Relaxed point defects in Hf3C2N (P-3m1)

Each is one defect in a periodic cell, named by the atoms that it adds and removes. Nearby atoms may have rearranged, and its site needn't be the most stable one. Unless it was free, the lattice is the bulk crystal's, which may come from another functional.

One interstitial Li atom (C24Hf36LiN12), relaxed in r2SCAN with the lattice free:
73
Lattice="-3.2656 -5.6562 8.0139 -6.5313 0 -8.0139 3.2656 -5.6562 -8.0139" pbc="T T T"
N -3.234 -5.643 -12.023
N -0.028 -5.642 -12.023
Hf -3.264 -7.541 -10.651
Hf -4.893 -4.727 -10.654
Hf -1.631 -4.717 -10.418
C -4.894 -6.606 -9.398
C -1.631 -6.62 -9.367
C -3.279 -3.766 -9.367
Hf -4.899 -8.491 -8.025
Hf -3.278 -5.668 -7.987
Hf 0.016 -5.668 -7.987
Hf -4.905 -2.857 -8.039
C -6.54 -7.526 -6.658
C -3.252 -7.532 -6.653
C 1.617 -4.713 -6.653
C -6.542 -1.908 -6.658
C -3.258 -1.906 -6.653
C -4.897 -10.373 -6.605
C 0.019 -7.54 -6.641
C -4.902 -4.735 -6.641
C -1.631 -4.717 -6.629
Hf -6.675 -9.344 -5.464
Hf -3.116 -9.348 -5.464
Hf -4.899 -1.115 -5.464
Hf -4.902 -6.607 -5.384
Hf -1.608 -6.586 -5.382
Hf 1.64 -6.604 -5.384
Hf -6.538 -3.805 -5.393
Hf -3.261 -3.802 -5.382
Hf -0.024 -3.763 -5.382
Li -4.897 -10.373 -4.566
N -4.897 -8.522 -4.009
N -1.619 -8.484 -4.021
N -6.53 -5.668 -4.013
N -3.268 -5.67 -4.014
N 0.012 -5.658 -4.014
N -8.155 -2.828 -4.013
N -4.9 -2.845 -4.021
N -1.638 -2.824 -4.014
Hf -1.635 -10.375 -2.637
Hf -6.526 -7.547 -2.637
Hf -3.275 -7.544 -2.64
Hf 0.001 -7.545 -2.641
Hf -8.163 -4.717 -2.636
Hf -4.897 -4.716 -2.641
Hf -1.631 -4.717 -2.638
Hf -3.258 -1.88 -2.64
Hf 0.002 -1.889 -2.641
C -3.249 -9.422 -1.353
C 0.001 -9.431 -1.386
C -8.162 -6.603 -1.386
C -4.901 -6.604 -1.384
C -1.631 -6.603 -1.396
C -6.53 -3.774 -1.386
C -3.264 -3.774 -1.396
C 0.002 -3.774 -1.396
C -1.63 -0.942 -1.384
Hf -4.897 -8.471 0.027
Hf -1.649 -8.469 -0.025
Hf -6.531 -5.657 -0.011
Hf -3.263 -5.655 -0.014
Hf -0.003 -5.661 -0.014
Hf -4.871 -2.826 -0.025
Hf -1.628 -2.835 -0.014
C -3.277 -7.532 1.373
C -4.875 -4.718 1.356
C -1.631 -4.717 1.362
Hf -4.898 -6.596 2.63
Hf -1.654 -6.58 2.62
Hf -3.234 -3.766 2.62
N -1.641 -8.479 3.993
N -3.271 -5.655 4.001
Hf -3.261 -5.66 8.003
